Relaxed structures: Fm-3m LaP(100) on Pnma GeS(100)

5 cells of LaP(100) on 6 of GeS(100), with [011] along [001]; the film is strained by +3.1% and +1.0% in the plane and −0.3% along its normal. The learned potential PET-MAD placed the film on the substrate, for up to three pairs of terminations. DFT then relaxed up to 6 Å on each side of the interface, with the rest of the substrate held and the rest of the film rigid, and the same atoms of each slab alone.

The interface (60 Ge, 40 La, 40 P and 60 S atoms), relaxed in r2SCAN+rVV10:
200
Lattice="0 4.4093 0 -21.6124 0 0 0 0 61.44" pbc="T T F"
Ge -18.912 2.646 6.907
Ge -15.31 2.646 6.907
Ge -11.707 2.646 6.907
Ge -8.105 2.646 6.907
Ge -4.503 2.646 6.907
Ge -0.901 2.646 6.907
S -20.71 4.247 7.217
S -17.108 4.247 7.217
S -13.505 4.247 7.217
S -9.903 4.247 7.217
S -6.301 4.247 7.217
S -2.699 4.247 7.217
S -18.907 2.056 9.248
S -15.305 2.056 9.248
S -11.703 2.056 9.248
S -8.101 2.056 9.248
S -4.499 2.056 9.248
S -0.897 2.056 9.248
Ge -20.709 0.457 9.55
Ge -17.107 0.457 9.55
Ge -13.505 0.457 9.55
Ge -9.902 0.457 9.55
Ge -6.3 0.457 9.55
Ge -2.698 0.457 9.55
Ge -18.911 3.83 12.271
Ge -15.309 3.83 12.271
Ge -11.707 3.83 12.271
Ge -8.105 3.83 12.271
Ge -4.503 3.83 12.271
Ge -0.9 3.83 12.271
S -20.712 2.235 12.566
S -17.11 2.235 12.566
S -13.508 2.235 12.566
S -9.906 2.235 12.566
S -6.304 2.235 12.566
S -2.702 2.235 12.566
S -18.911 0.03 14.636
S -15.309 0.03 14.636
S -11.707 0.03 14.636
S -8.105 0.03 14.636
S -4.503 0.03 14.636
S -0.9 0.03 14.636
Ge -20.712 1.626 14.932
Ge -17.11 1.626 14.932
Ge -13.508 1.626 14.932
Ge -9.906 1.626 14.932
Ge -6.304 1.626 14.932
Ge -2.702 1.626 14.932
Ge -18.911 2.784 17.53
Ge -15.309 2.784 17.53
Ge -11.707 2.784 17.53
Ge -8.105 2.784 17.53
Ge -4.503 2.784 17.53
Ge -0.9 2.784 17.53
S -20.712 4.379 17.826
S -17.11 4.379 17.826
S -13.508 4.379 17.826
S -9.906 4.379 17.826
S -6.304 4.379 17.826
S -2.702 4.379 17.826
S -18.911 2.174 19.896
S -15.309 2.174 19.896
S -11.707 2.174 19.896
S -8.105 2.174 19.896
S -4.503 2.174 19.896
S -0.9 2.174 19.896
Ge -20.712 0.579 20.191
Ge -17.11 0.579 20.191
Ge -13.508 0.579 20.191
Ge -9.906 0.579 20.191
Ge -6.304 0.579 20.191
Ge -2.702 0.579 20.191
Ge -18.911 3.83 22.79
Ge -15.309 3.83 22.79
Ge -11.707 3.83 22.79
Ge -8.105 3.83 22.79
Ge -4.503 3.83 22.79
Ge -0.9 3.83 22.79
S -20.712 2.235 23.085
S -17.11 2.235 23.085
S -13.508 2.235 23.085
S -9.906 2.235 23.085
S -6.304 2.235 23.085
S -2.702 2.235 23.085
S -18.911 0.03 25.155
S -15.309 0.03 25.155
S -11.707 0.03 25.155
S -8.105 0.03 25.155
S -4.503 0.03 25.155
S -0.9 0.03 25.155
Ge -20.712 1.626 25.45
Ge -17.11 1.626 25.45
Ge -13.508 1.626 25.45
Ge -9.906 1.626 25.45
Ge -6.304 1.626 25.45
Ge -2.702 1.626 25.45
Ge -18.941 2.914 28.148
Ge -15.418 2.89 28.091
Ge -11.748 2.852 28.065
Ge -8.064 2.851 28.065
Ge -4.396 2.889 28.092
Ge -0.874 2.914 28.149
S -20.713 0.034 28.371
S -17.125 0.042 28.35
S -13.512 0.046 28.378
S -9.906 0.025 28.39
S -6.301 0.046 28.379
S -2.69 0.042 28.351
S -11.682 2.229 30.473
S -8.133 2.229 30.474
S -15.217 2.281 30.602
S -4.597 2.28 30.604
Ge -13.47 0.619 30.739
Ge -9.908 0.618 30.692
Ge -6.345 0.619 30.741
S -18.855 2.306 30.783
S -0.957 2.305 30.783
Ge -17.003 0.723 31.124
Ge -2.81 0.722 31.125
Ge -20.712 0.747 31.176
La -14.166 3.186 33.463
La -9.905 3.161 33.461
La -5.644 3.186 33.464
P -12.074 0.933 33.618
P -7.736 0.933 33.618
P -16.433 1.042 33.614
P -3.377 1.042 33.614
La -18.551 3.189 33.563
La -1.26 3.189 33.563
P -20.712 1.062 33.686
La -12.058 0.977 36.529
La -7.752 0.977 36.529
P -18.549 3.199 36.547
P -14.238 3.199 36.486
P -9.905 3.193 36.486
P -5.573 3.198 36.487
P -1.262 3.199 36.548
La -20.712 1.006 36.588
La -16.376 0.999 36.552
La -3.434 0.999 36.552
P -20.711 0.993 39.536
P -16.389 0.993 39.536
P -12.066 0.993 39.536
P -7.744 0.993 39.536
P -3.421 0.993 39.536
La -18.55 3.197 39.536
La -14.228 3.197 39.536
La -9.905 3.197 39.536
La -5.583 3.197 39.536
La -1.26 3.197 39.536
La -20.711 0.993 42.553
La -16.389 0.993 42.553
La -12.066 0.993 42.553
La -7.744 0.993 42.553
La -3.421 0.993 42.553
P -18.55 3.197 42.553
P -14.228 3.197 42.553
P -9.905 3.197 42.553
P -5.583 3.197 42.553
P -1.26 3.197 42.553
P -20.711 0.993 45.57
P -16.389 0.993 45.57
P -12.066 0.993 45.57
P -7.744 0.993 45.57
P -3.421 0.993 45.57
La -18.55 3.197 45.57
La -14.228 3.197 45.57
La -9.905 3.197 45.57
La -5.583 3.197 45.57
La -1.26 3.197 45.57
La -20.711 0.993 48.587
La -16.389 0.993 48.587
La -12.066 0.993 48.587
La -7.744 0.993 48.587
La -3.421 0.993 48.587
P -18.55 3.197 48.587
P -14.228 3.197 48.587
P -9.905 3.197 48.587
P -5.583 3.197 48.587
P -1.26 3.197 48.587
P -20.719 0.998 51.58
P -16.396 0.998 51.58
P -12.074 0.998 51.58
P -7.752 0.998 51.58
P -3.429 0.998 51.58
La -18.547 3.205 51.559
La -14.225 3.205 51.559
La -9.902 3.205 51.559
La -5.58 3.205 51.559
La -1.257 3.205 51.559
La -20.708 1.005 54.47
La -16.386 1.005 54.47
La -12.063 1.005 54.47
La -7.741 1.005 54.47
La -3.418 1.005 54.47
P -18.552 3.206 54.535
P -14.229 3.206 54.535
P -9.907 3.206 54.535
P -5.585 3.206 54.535
P -1.262 3.206 54.535

The strained slab of Fm-3m LaP(100) alone (40 La and 40 P atoms), relaxed in r2SCAN+rVV10:
80
Lattice="0 4.4093 0 -21.6124 0 0 0 0 34.56" pbc="T T F"
P -20.71 1.011 6.797
P -16.387 1.011 6.797
P -12.065 1.011 6.797
P -7.742 1.011 6.797
P -3.42 1.011 6.797
La -18.548 3.216 6.832
La -14.225 3.216 6.832
La -9.903 3.216 6.832
La -5.58 3.216 6.832
La -1.258 3.216 6.832
La -20.709 1.009 9.746
La -16.386 1.009 9.746
La -12.064 1.009 9.746
La -7.741 1.009 9.746
La -3.419 1.009 9.746
P -18.548 3.214 9.745
P -14.226 3.214 9.745
P -9.903 3.214 9.745
P -5.58 3.214 9.745
P -1.258 3.214 9.745
P -20.709 1.006 12.755
P -16.386 1.006 12.755
P -12.064 1.006 12.755
P -7.741 1.006 12.755
P -3.419 1.006 12.755
La -18.548 3.21 12.755
La -14.225 3.21 12.755
La -9.903 3.21 12.755
La -5.58 3.21 12.755
La -1.258 3.21 12.755
La -20.709 1.006 15.772
La -16.386 1.006 15.772
La -12.064 1.006 15.772
La -7.741 1.006 15.772
La -3.419 1.006 15.772
P -18.548 3.21 15.772
P -14.225 3.21 15.772
P -9.903 3.21 15.772
P -5.58 3.21 15.772
P -1.258 3.21 15.772
P -20.709 1.006 18.789
P -16.386 1.006 18.789
P -12.064 1.006 18.789
P -7.741 1.006 18.789
P -3.419 1.006 18.789
La -18.548 3.21 18.789
La -14.225 3.21 18.789
La -9.903 3.21 18.789
La -5.58 3.21 18.789
La -1.258 3.21 18.789
La -20.709 1.006 21.805
La -16.386 1.006 21.805
La -12.064 1.006 21.805
La -7.741 1.006 21.805
La -3.419 1.006 21.805
P -18.548 3.21 21.805
P -14.225 3.21 21.805
P -9.903 3.21 21.805
P -5.58 3.21 21.805
P -1.258 3.21 21.805
P -20.717 1.011 24.798
P -16.394 1.011 24.798
P -12.072 1.011 24.798
P -7.749 1.011 24.798
P -3.427 1.011 24.798
La -18.545 3.218 24.778
La -14.222 3.218 24.778
La -9.9 3.218 24.778
La -5.577 3.218 24.778
La -1.255 3.218 24.778
La -20.706 1.018 27.689
La -16.384 1.018 27.689
La -12.061 1.018 27.689
La -7.739 1.018 27.689
La -3.416 1.018 27.689
P -18.55 3.219 27.753
P -14.227 3.219 27.753
P -9.905 3.219 27.753
P -5.582 3.219 27.753
P -1.26 3.219 27.753
